Relaxed surfaces of BiIr2O6 (P-31m)

Miller indices refer to the conventional cell with roughly a = 5.2 Å, c = 4.9 Å. A slab's termination, or an adsorbate's site, needn't be the most stable one. Unless it was free, the lattice is the bulk crystal's, which may come from another functional.

A (0001) slab with O added as an adsorbate (4 Bi, 8 Ir and 25 O atoms), relaxed in RPBE with the first 25 atoms held:
37
Lattice="5.3414 0 0 0 9.2516 0 0 0 24.3739" pbc="T T F"
Bi 0.029 0 6.335
O 3.405 0 7.238
O 0.99 1.727 7.199
O 0.99 7.524 7.199
O 0.537 4.626 7.317
O 3.715 2.816 7.406
O 3.715 6.436 7.406
Ir 2.659 1.554 8.381
Ir 5.336 3.126 8.392
Ir 5.336 6.126 8.392
Ir 2.659 7.698 8.381
O 1.764 0 9.343
O 1.637 2.837 9.428
O 1.637 6.414 9.428
O 4.362 1.623 9.485
O 4.771 4.626 9.546
O 4.362 7.628 9.485
Bi 5.285 0 10.705
Bi 2.726 4.626 11.17
O 3.24 0 12.328
O 1.033 1.789 12.446
O 3.649 3.003 12.39
O 3.649 6.249 12.39
O 1.033 7.463 12.446
O 0.906 4.626 12.531
Ir 2.679 1.519 13.498
Ir 0.018 3.076 13.522
Ir 0.018 6.175 13.522
Ir 2.679 7.733 13.498
O 4.683 4.626 14.442
O 2.16 0 14.541
O 4.304 1.811 14.466
O 4.304 7.44 14.466
O 1.66 2.869 14.638
O 1.66 6.383 14.638
Bi 2.212 4.626 16.141
O 0.479 4.626 17.034

A (0001) slab with O added as an adsorbate (4 Bi, 8 Ir and 25 O atoms), relaxed in RPBE with the first 25 atoms held:
37
Lattice="5.3414 0 0 0 9.2516 0 0 0 24.3739" pbc="T T F"
Bi 0.029 0 6.335
O 3.405 0 7.238
O 0.99 1.727 7.199
O 0.99 7.524 7.199
O 0.537 4.626 7.317
O 3.715 2.816 7.406
O 3.715 6.436 7.406
Ir 2.659 1.554 8.381
Ir 5.336 3.126 8.392
Ir 5.336 6.126 8.392
Ir 2.659 7.698 8.381
O 1.764 0 9.343
O 1.637 2.837 9.428
O 1.637 6.414 9.428
O 4.362 1.623 9.485
O 4.771 4.626 9.546
O 4.362 7.628 9.485
Bi 5.285 0 10.705
Bi 2.726 4.626 11.17
O 3.24 0 12.328
O 1.033 1.789 12.446
O 3.649 3.003 12.39
O 3.649 6.249 12.39
O 1.033 7.463 12.446
O 0.906 4.626 12.531
Ir 2.673 1.516 13.491
Ir 0.031 3.076 13.526
Ir 0.031 6.176 13.526
Ir 2.673 7.735 13.491
O 2.178 0 14.541
O 4.294 1.822 14.466
O 4.294 7.429 14.466
O 1.618 2.755 14.644
O 4.721 4.626 14.624
O 1.618 6.497 14.644
Bi 2.736 4.626 15.918
O 3.502 4.626 17.692

A (0001) slab (4 Bi, 8 Ir and 24 O atoms), relaxed in RPBE with the first 25 atoms held:
36
Lattice="5.3414 0 0 0 9.2516 0 0 0 24.3739" pbc="T T F"
Bi 0.029 0 6.335
O 3.405 0 7.238
O 0.99 1.727 7.199
O 0.99 7.524 7.199
O 0.537 4.626 7.317
O 3.715 2.816 7.406
O 3.715 6.436 7.406
Ir 2.659 1.554 8.381
Ir 5.336 3.126 8.392
Ir 5.336 6.126 8.392
Ir 2.659 7.698 8.381
O 1.764 0 9.343
O 1.637 2.837 9.428
O 1.637 6.414 9.428
O 4.362 1.623 9.485
O 4.771 4.626 9.546
O 4.362 7.628 9.485
Bi 5.285 0 10.705
Bi 2.726 4.626 11.17
O 3.24 0 12.328
O 1.033 1.789 12.446
O 3.649 3.003 12.39
O 3.649 6.249 12.39
O 1.033 7.463 12.446
O 0.906 4.626 12.531
Ir 2.676 1.5 13.481
Ir 0.011 3.072 13.493
Ir 0.011 6.179 13.493
Ir 2.676 7.752 13.482
O 4.295 1.813 14.47
O 4.295 7.438 14.47
O 2.134 0 14.558
O 4.611 4.626 14.639
O 1.681 2.9 14.674
O 1.681 6.351 14.674
Bi 2.644 4.626 15.539

A (0001) slab with Cl added as an adsorbate (4 Bi, 1 Cl, 8 Ir and 24 O atoms), relaxed in RPBE with the first 25 atoms held:
37
Lattice="5.3414 0 0 0 9.2516 0 0 0 24.3739" pbc="T T F"
Bi 0.029 0 6.335
O 3.405 0 7.238
O 0.99 1.727 7.199
O 0.99 7.524 7.199
O 0.537 4.626 7.317
O 3.715 2.816 7.406
O 3.715 6.436 7.406
Ir 2.659 1.554 8.381
Ir 5.336 3.126 8.392
Ir 5.336 6.126 8.392
Ir 2.659 7.698 8.381
O 1.764 0 9.343
O 1.637 2.837 9.428
O 1.637 6.414 9.428
O 4.362 1.623 9.485
O 4.771 4.626 9.546
O 4.362 7.628 9.485
Bi 5.285 0 10.705
Bi 2.726 4.626 11.17
O 3.24 0 12.328
O 1.033 1.789 12.446
O 3.649 3.003 12.39
O 3.649 6.249 12.39
O 1.033 7.463 12.446
O 0.906 4.626 12.531
Ir 2.67 1.507 13.495
Ir 0.004 3.076 13.501
Ir 0.004 6.175 13.501
Ir 2.67 7.744 13.495
O 4.304 1.802 14.447
O 4.304 7.45 14.446
O 4.631 4.626 14.49
O 2.129 0 14.552
O 1.671 2.913 14.67
O 1.671 6.339 14.67
Bi 2.472 4.626 15.815
Cl 0.614 4.628 17.571
